Relaxed structures from a DFT study of the reaction Si* + 2 BCl3(g) → [2 B in Si's place, with 2 Cl adsorbed]* + SiCl4(g) at a top Si atom (originally bonded to 4 O) on amorphous SiO2 with 1.4 free OH per nm²

They can include metastable forms and reference structures, such as a clean host or a free molecule. Learned potentials proposed many of the starting structures, and made any amorphous part.

A slab (B2Cl2H8O58Si28), relaxed in r2SCAN+rVV10 with the first 34 atoms held:
98
Lattice="12.0481 0 0 -0.1842 12.0409 0 0 0 30" pbc="T T F"
H 6.495 8.504 6
H 1.397 2.37 6.221
H 5.891 4.253 6.189
H 11.44 11.547 6.235
O 0.269 11.591 6.618
O 0.771 2.226 6.933
O 8.161 3.645 7.092
H 10.633 4.226 7.212
Si 6.606 3.958 7.436
Si 6.571 8.685 7.449
Si 0.771 0.764 7.654
O 7.192 10.182 7.744
H 2.94 4.14 7.884
Si 9.444 3.98 8.027
O 5.941 2.668 8.148
O 7.549 7.546 8.092
O 5.076 8.57 8.086
O 2.237 0.405 8.21
O 6.488 5.182 8.481
O 9.145 0.083 8.704
O 11.695 0.874 8.784
O 9.067 5.368 8.81
O 3.884 10.753 8.875
O 9.703 2.679 8.951
Si 7.654 6.183 8.968
Si 7.948 10.878 9.001
Si 3.326 0.06 9.346
Si 10.2 1.178 9.301
Si 4.285 9.267 9.312
O 8.806 9.659 9.647
O 2.968 8.441 9.835
O 6.863 11.426 10.101
O 5.329 9.28 10.562
O 2.308 11.819 10.685
Si 3.044 4.285 9.374
O 4.464 1.144 9.637
Si 5.367 2.461 9.623
O 3.066 5.878 9.557
O 4.424 3.702 10.024
O 1.83 3.631 10.238
O 6.699 2.34 10.529
O 7.322 6.386 10.544
Si 2.886 7.047 10.628
O 10.362 1.057 10.882
Si 9.114 9.45 11.264
O 1.47 6.897 11.378
O 9.092 3.198 11.608
O 11.761 3.172 11.685
O 4.138 7.092 11.661
O 8.95 7.919 11.75
O 10.561 10.015 11.692
Si 7.054 11.538 11.7
Si 7.677 2.458 11.778
Si 1.317 3.33 11.757
Si 10.443 2.301 11.931
Si 5.035 8.424 11.937
Si 7.649 6.98 12.015
O 7.98 10.292 12.077
Si 1.98 0.277 12.156
O 8.126 0.862 12.179
O 1.972 1.919 12.251
O 6.437 7.933 12.538
O 0.305 11.771 12.486
O 5.735 11.792 12.591
O 1.62 4.649 12.713
Cl 11.045 6.02 12.839
Si 1.012 6.185 12.762
O 4.219 9.382 12.915
O 6.838 3.02 12.994
Si 11.231 10.709 13.014
O 7.811 5.838 13.157
O 2.834 11.696 13.234
O 10.326 1.65 13.37
O -0.017 9.531 13.812
Si 9.11 0.601 13.938
O 1.437 7.223 13.942
Si 3.572 10.438 13.944
O 10.018 11.364 13.903
Si 5.979 11.995 14.247
O 7.568 11.653 14.396
Si 7.07 2.631 14.566
Si 1.115 8.691 14.62
O 5.926 1.477 14.811
O 8.489 1.899 14.82
Si 7.455 5.598 14.755
O 2.468 9.581 14.761
O 4.809 11.031 14.849
H 6.307 7.472 15.021
O 7.014 4.097 15.228
O 6.23 6.535 15.225
Cl 8.87 8.597 15.268
O 8.859 5.882 15.54
B 9.572 7.006 15.733
O 0.618 8.466 16.139
O 10.808 6.969 16.249
B 11.613 7.932 16.818
O 11.356 8.283 18.1
H -0.073 8.938 18.431

A slab (B2Cl2H8O58Si28), relaxed in r2SCAN+rVV10 with the first 34 atoms held:
98
Lattice="12.0481 0 0 -0.1842 12.0409 0 0 0 30" pbc="T T F"
H 6.495 8.504 6
H 1.397 2.37 6.221
H 5.891 4.253 6.189
H 11.44 11.547 6.235
O 0.269 11.591 6.618
O 0.771 2.226 6.933
O 8.161 3.645 7.092
H 10.633 4.226 7.212
Si 6.606 3.958 7.436
Si 6.571 8.685 7.449
Si 0.771 0.764 7.654
O 7.192 10.182 7.744
H 2.94 4.14 7.884
Si 9.444 3.98 8.027
O 5.941 2.668 8.148
O 7.549 7.546 8.092
O 5.076 8.57 8.086
O 2.237 0.405 8.21
O 6.488 5.182 8.481
O 9.145 0.083 8.704
O 11.695 0.874 8.784
O 9.067 5.368 8.81
O 3.884 10.753 8.875
O 9.703 2.679 8.951
Si 7.654 6.183 8.968
Si 7.948 10.878 9.001
Si 3.326 0.06 9.346
Si 10.2 1.178 9.301
Si 4.285 9.267 9.312
O 8.806 9.659 9.647
O 2.968 8.441 9.835
O 6.863 11.426 10.101
O 5.329 9.28 10.562
O 2.308 11.819 10.685
Si 3.037 4.29 9.376
O 4.463 1.142 9.633
Si 5.359 2.461 9.62
O 3.077 5.882 9.558
O 4.416 3.699 10.023
O 1.818 3.648 10.241
O 6.686 2.33 10.529
O 7.342 6.402 10.544
Si 2.89 7.049 10.633
O 10.344 1.049 10.883
Si 9.116 9.449 11.263
O 1.47 6.924 11.362
O 9.067 3.195 11.6
O 11.725 3.176 11.65
O 4.15 7.091 11.66
O 10.561 10.018 11.685
Si 7.046 11.529 11.702
Si 7.658 2.451 11.779
Si 1.277 3.351 11.752
O 9.002 7.902 11.776
Si 10.42 2.304 11.924
Si 5.042 8.423 11.936
Si 7.663 6.978 12.021
O 7.972 10.275 12.073
Si 1.971 0.291 12.15
O 8.114 0.855 12.186
O 1.941 1.934 12.242
H 10.789 6.811 12.42
O 6.457 7.942 12.527
O 0.298 11.776 12.484
O 11.341 6.052 12.644
O 5.725 11.782 12.589
O 1.518 4.671 12.71
Si 0.899 6.206 12.706
O 4.228 9.382 12.915
O 6.818 3.016 12.994
Si 11.218 10.726 13.011
O 7.822 5.837 13.16
O 2.826 11.703 13.227
O 10.306 1.659 13.366
O -0.06 9.539 13.82
Si 9.091 0.607 13.933
O 1.332 7.221 13.918
Si 3.558 10.438 13.931
O 9.997 11.371 13.889
Si 5.962 11.99 14.248
O 7.553 11.651 14.395
Si 7.051 2.628 14.566
Si 1.086 8.688 14.598
O 2.444 9.569 14.721
O 5.908 1.474 14.809
O 8.47 1.898 14.821
Si 7.444 5.595 14.754
O 4.79 11.028 14.846
H 6.293 7.47 15.028
O 7.004 4.096 15.226
O 6.212 6.529 15.208
Cl 8.821 8.606 15.251
O 8.844 5.892 15.547
B 9.54 7.026 15.713
O 0.61 8.479 16.136
O 10.797 7.012 16.192
B 11.612 7.94 16.78
Cl 11.307 8.391 18.452

A slab (B2Cl2H8O58Si28), relaxed in r2SCAN+rVV10 with the first 34 atoms held:
98
Lattice="12.0481 0 0 -0.1842 12.0409 0 0 0 30" pbc="T T F"
H 6.495 8.504 6
H 1.397 2.37 6.221
H 5.891 4.253 6.189
H 11.44 11.547 6.235
O 0.269 11.591 6.618
O 0.771 2.226 6.933
O 8.161 3.645 7.092
H 10.633 4.226 7.212
Si 6.606 3.958 7.436
Si 6.571 8.685 7.449
Si 0.771 0.764 7.654
O 7.192 10.182 7.744
H 2.94 4.14 7.884
Si 9.444 3.98 8.027
O 5.941 2.668 8.148
O 7.549 7.546 8.092
O 5.076 8.57 8.086
O 2.237 0.405 8.21
O 6.488 5.182 8.481
O 9.145 0.083 8.704
O 11.695 0.874 8.784
O 9.067 5.368 8.81
O 3.884 10.753 8.875
O 9.703 2.679 8.951
Si 7.654 6.183 8.968
Si 7.948 10.878 9.001
Si 3.326 0.06 9.346
Si 10.2 1.178 9.301
Si 4.285 9.267 9.312
O 8.806 9.659 9.647
O 2.968 8.441 9.835
O 6.863 11.426 10.101
O 5.329 9.28 10.562
O 2.308 11.819 10.685
Si 2.945 4.304 9.37
O 4.474 1.149 9.645
Si 5.322 2.515 9.628
O 2.988 5.892 9.592
O 4.314 3.709 9.993
O 1.717 3.655 10.231
O 7.334 6.404 10.536
O 6.56 2.638 10.653
Si 2.838 7.07 10.659
O 10.465 1.082 10.875
Si 9.111 9.486 11.292
O 1.415 6.938 11.407
O 9.117 3.249 11.525
O 4.09 7.135 11.705
Si 7.082 11.606 11.679
O 8.117 0.93 11.85
Si 7.697 2.502 11.764
Si 1.303 3.363 11.786
O 8.965 7.943 11.776
O 10.527 10.074 11.823
Si 10.409 2.315 11.912
O 11.74 3.211 11.875
Si 5.045 8.443 11.939
Si 7.675 6.976 12.005
O 7.956 10.316 12.08
Si 2.019 0.3 12.163
O 1.986 1.945 12.233
O 6.427 7.881 12.541
O 0.354 11.786 12.541
O 5.798 11.891 12.628
O 1.66 4.685 12.712
Si 1.038 6.222 12.817
O 4.309 9.44 12.937
O 11.496 6.095 13.028
O 7.859 5.809 13.121
Si 11.318 10.709 13.112
O 7.173 2.929 13.2
O 2.905 11.745 13.231
O 10.191 1.664 13.356
O 0.109 9.515 13.831
H 5.273 6.47 14.05
O 1.6 7.253 13.96
Si 3.669 10.508 13.959
B 10.619 6.009 14.08
Si 9.312 0.574 14.244
O 10.248 11.401 14.166
Si 6.272 0.024 14.262
H 10.665 4.044 14.263
O 7.707 11.723 14.295
O 10.253 4.826 14.643
Si 7.218 5.537 14.638
O 5.621 5.766 14.599
O 10.117 7.17 14.614
Si 1.254 8.704 14.651
Si 7.371 2.584 14.782
O 2.575 9.644 14.786
O 4.908 11.109 14.858
O 6.152 1.489 14.978
O 8.734 1.786 15.239
O 7.356 4.08 15.378
B 9.07 7.408 15.454
O 7.989 6.611 15.586
Cl 9.099 8.913 16.374
Cl 0.637 8.328 16.536

A slab (B2Cl2H8O58Si28), relaxed in r2SCAN+rVV10 with the first 34 atoms held:
98
Lattice="12.0481 0 0 -0.1842 12.0409 0 0 0 30" pbc="T T F"
H 6.495 8.504 6
H 1.397 2.37 6.221
H 5.891 4.253 6.189
H 11.44 11.547 6.235
O 0.269 11.591 6.618
O 0.771 2.226 6.933
O 8.161 3.645 7.092
H 10.633 4.226 7.212
Si 6.606 3.958 7.436
Si 6.571 8.685 7.449
Si 0.771 0.764 7.654
O 7.192 10.182 7.744
H 2.94 4.14 7.884
Si 9.444 3.98 8.027
O 5.941 2.668 8.148
O 7.549 7.546 8.092
O 5.076 8.57 8.086
O 2.237 0.405 8.21
O 6.488 5.182 8.481
O 9.145 0.083 8.704
O 11.695 0.874 8.784
O 9.067 5.368 8.81
O 3.884 10.753 8.875
O 9.703 2.679 8.951
Si 7.654 6.183 8.968
Si 7.948 10.878 9.001
Si 3.326 0.06 9.346
Si 10.2 1.178 9.301
Si 4.285 9.267 9.312
O 8.806 9.659 9.647
O 2.968 8.441 9.835
O 6.863 11.426 10.101
O 5.329 9.28 10.562
O 2.308 11.819 10.685
Si 3.05 4.281 9.372
O 3.094 5.875 9.539
O 4.467 1.139 9.636
Si 5.37 2.456 9.623
O 4.425 3.693 10.028
O 1.83 3.636 10.237
O 6.709 2.33 10.517
O 7.332 6.387 10.547
Si 2.909 7.04 10.614
O 10.351 1.052 10.884
Si 9.107 9.461 11.264
O 1.493 6.887 11.351
O 9.091 3.195 11.615
O 11.763 3.15 11.686
O 4.155 7.084 11.651
O 10.55 10.036 11.685
Si 7.041 11.54 11.701
Si 7.674 2.458 11.775
Si 1.318 3.323 11.754
O 8.946 7.937 11.767
Si 10.439 2.292 11.939
Si 5.041 8.421 11.94
Si 7.655 6.98 12.02
O 7.967 10.294 12.079
Si 1.971 0.275 12.154
O 8.115 0.861 12.187
O 1.982 1.917 12.248
O 6.437 7.919 12.548
O 0.288 11.788 12.486
Cl 11.036 6.03 12.644
O 5.718 11.794 12.586
O 1.613 4.643 12.706
Si 1.001 6.175 12.719
O 4.211 9.373 12.915
O 6.815 3.026 12.974
Si 11.211 10.728 13.012
O 7.864 5.847 13.159
O 2.812 11.678 13.234
O 10.312 1.642 13.377
O -0.046 9.547 13.813
Si 9.082 0.606 13.938
O 1.38 7.216 13.909
Si 3.551 10.421 13.944
O 9.986 11.358 13.906
Si 5.949 12.002 14.243
O 7.539 11.661 14.404
Si 7.034 2.646 14.55
Si 1.078 8.681 14.601
O 5.891 1.489 14.796
O 8.454 1.914 14.805
Si 7.768 5.495 14.767
O 2.441 9.559 14.752
O 4.783 11.033 14.845
O 6.97 4.126 15.195
O 9.295 5.231 15.235
H 7.249 7.579 15.416
O 7.002 6.665 15.569
B 10.46 5.714 15.685
O 10.669 7.029 15.923
Cl 11.794 4.564 15.958
O 0.572 8.402 16.112
B 11.652 7.633 16.687
O 11.582 7.486 18.03
H 0.248 7.94 18.486
